Relaxed structures from a DFT study of CF2 adsorbed on Rh(111)

They can include metastable forms and reference structures, such as a clean host or a free molecule. Learned potentials proposed many of the starting structures, and made any amorphous part.

A slab (CF2Rh64), relaxed in rev-vdW-DF2 with the first 32 atoms held:
67
Lattice="10.7803 0 0 -5.3901 9.336 0 0 0 22.5" pbc="T T F"
Rh 0 1.556 6
Rh 2.695 1.556 6
Rh 5.39 1.556 6
Rh 8.085 1.556 6
Rh -1.347 3.89 6
Rh 1.347 3.89 6
Rh 4.043 3.89 6
Rh 6.738 3.89 6
Rh -2.695 6.224 6
Rh 0 6.224 6
Rh 2.695 6.224 6
Rh 5.39 6.224 6
Rh -4.043 8.558 6
Rh -1.348 8.558 6
Rh 1.348 8.558 6
Rh 4.043 8.558 6
Rh 1.347 0.778 8.2
Rh 4.043 0.778 8.2
Rh 6.738 0.778 8.2
Rh 9.433 0.778 8.2
Rh 0 3.112 8.2
Rh 2.695 3.112 8.2
Rh 5.39 3.112 8.2
Rh 8.085 3.112 8.2
Rh -1.347 5.446 8.2
Rh 1.347 5.446 8.2
Rh 4.043 5.446 8.2
Rh 6.738 5.446 8.2
Rh -2.695 7.78 8.2
Rh 0 7.78 8.2
Rh 2.695 7.78 8.2
Rh 5.39 7.78 8.2
Rh -0.001 0.011 10.37
Rh 2.688 0.012 10.367
Rh 5.38 0.005 10.365
Rh 8.084 0.004 10.366
Rh -1.348 2.336 10.367
Rh 1.341 2.328 10.378
Rh 4.032 2.334 10.367
Rh 6.732 2.333 10.374
Rh -0.002 4.666 10.364
Rh 2.689 4.665 10.366
Rh 5.384 4.66 10.364
Rh 8.081 4.661 10.363
Rh -1.356 7.008 10.366
Rh 1.342 7.007 10.361
Rh 4.039 7.007 10.365
Rh 6.732 7.01 10.366
Rh 5.364 1.555 12.535
Rh 8.097 1.552 12.534
Rh -1.359 3.896 12.528
Rh 1.335 3.948 12.52
Rh 4.037 3.894 12.527
Rh 6.73 3.885 12.532
Rh -2.702 6.215 12.526
Rh -0.011 6.238 12.526
Rh 2.695 6.237 12.529
Rh 5.381 6.213 12.527
Rh -4.048 8.507 12.513
Rh -1.35 8.555 12.535
Rh 1.339 8.565 12.528
Rh 4.026 8.556 12.533
Rh 0 1.557 12.668
Rh 2.677 1.558 12.662
C 1.342 1.548 14.194
F 1.341 0.47 15.036
F 1.34 2.623 15.039

A slab (CF2Rh64), relaxed in rev-vdW-DF2 with the first 32 atoms held:
67
Lattice="10.7803 0 0 -5.3901 9.336 0 0 0 22.5" pbc="T T F"
Rh 0 1.556 6
Rh 2.695 1.556 6
Rh 5.39 1.556 6
Rh 8.085 1.556 6
Rh -1.347 3.89 6
Rh 1.347 3.89 6
Rh 4.043 3.89 6
Rh 6.738 3.89 6
Rh -2.695 6.224 6
Rh 0 6.224 6
Rh 2.695 6.224 6
Rh 5.39 6.224 6
Rh -4.043 8.558 6
Rh -1.348 8.558 6
Rh 1.348 8.558 6
Rh 4.043 8.558 6
Rh 1.347 0.778 8.2
Rh 4.043 0.778 8.2
Rh 6.738 0.778 8.2
Rh 9.433 0.778 8.2
Rh 0 3.112 8.2
Rh 2.695 3.112 8.2
Rh 5.39 3.112 8.2
Rh 8.085 3.112 8.2
Rh -1.347 5.446 8.2
Rh 1.347 5.446 8.2
Rh 4.043 5.446 8.2
Rh 6.738 5.446 8.2
Rh -2.695 7.78 8.2
Rh 0 7.78 8.2
Rh 2.695 7.78 8.2
Rh 5.39 7.78 8.2
Rh 2.692 0.01 10.366
Rh 5.381 0.009 10.365
Rh 8.079 0.003 10.363
Rh 10.775 0.004 10.364
Rh 1.347 2.339 10.364
Rh 6.727 2.34 10.363
Rh 9.427 2.337 10.364
Rh 4.037 2.35 10.381
Rh 0.003 4.669 10.367
Rh 2.7 4.664 10.383
Rh 5.37 4.662 10.386
Rh 8.071 4.67 10.367
Rh -1.353 7.004 10.364
Rh 1.346 6.999 10.364
Rh 4.038 7 10.364
Rh 6.727 6.998 10.366
Rh 2.676 1.548 12.526
Rh 5.394 1.544 12.526
Rh -0.012 1.56 12.53
Rh 8.079 1.559 12.53
Rh -1.356 3.894 12.529
Rh 1.322 3.894 12.533
Rh 6.747 3.893 12.533
Rh -2.7 6.23 12.53
Rh -0.013 6.231 12.53
Rh 2.677 6.25 12.527
Rh 5.388 6.245 12.527
Rh -4.05 8.563 12.53
Rh -1.356 8.56 12.529
Rh 1.338 8.563 12.529
Rh 4.035 8.567 12.528
Rh 4.038 3.899 12.764
C 4.027 3.895 14.62
F 4.344 2.884 15.417
F 3.707 4.904 15.42

A slab (CF2Rh64), relaxed in rev-vdW-DF2 with the first 32 atoms held:
67
Lattice="10.7803 0 0 -5.3901 9.336 0 0 0 22.5" pbc="T T F"
Rh 0 1.556 6
Rh 2.695 1.556 6
Rh 5.39 1.556 6
Rh 8.085 1.556 6
Rh -1.347 3.89 6
Rh 1.347 3.89 6
Rh 4.043 3.89 6
Rh 6.738 3.89 6
Rh -2.695 6.224 6
Rh 0 6.224 6
Rh 2.695 6.224 6
Rh 5.39 6.224 6
Rh -4.043 8.558 6
Rh -1.348 8.558 6
Rh 1.348 8.558 6
Rh 4.043 8.558 6
Rh 1.347 0.778 8.2
Rh 4.043 0.778 8.2
Rh 6.738 0.778 8.2
Rh 9.433 0.778 8.2
Rh 0 3.112 8.2
Rh 2.695 3.112 8.2
Rh 5.39 3.112 8.2
Rh 8.085 3.112 8.2
Rh -1.347 5.446 8.2
Rh 1.347 5.446 8.2
Rh 4.043 5.446 8.2
Rh 6.738 5.446 8.2
Rh -2.695 7.78 8.2
Rh 0 7.78 8.2
Rh 2.695 7.78 8.2
Rh 5.39 7.78 8.2
Rh -0.002 0.009 10.365
Rh 2.687 0.01 10.367
Rh 5.384 0.004 10.364
Rh 8.08 0.003 10.363
Rh -1.348 2.339 10.364
Rh 4.032 2.34 10.362
Rh 6.731 2.338 10.364
Rh 1.344 2.351 10.381
Rh -2.692 4.67 10.366
Rh 0.008 4.663 10.386
Rh 2.679 4.663 10.381
Rh 5.378 4.67 10.367
Rh -1.347 6.998 10.366
Rh 1.343 7 10.364
Rh 4.034 6.999 10.365
Rh 6.734 7.004 10.363
Rh -0.02 1.547 12.524
Rh 2.698 1.546 12.53
Rh 5.384 1.56 12.53
Rh 8.073 1.558 12.529
Rh -1.375 3.893 12.532
Rh 4.053 3.893 12.53
Rh 6.729 3.894 12.529
Rh -2.707 6.231 12.531
Rh -0.017 6.246 12.532
Rh 2.693 6.246 12.524
Rh 5.385 6.23 12.529
Rh -4.051 8.559 12.529
Rh -1.355 8.563 12.529
Rh 1.34 8.567 12.529
Rh 4.036 8.562 12.531
Rh 1.335 3.897 12.765
C 1.353 3.887 14.621
F 0.827 2.968 15.419
F 1.894 4.798 15.419
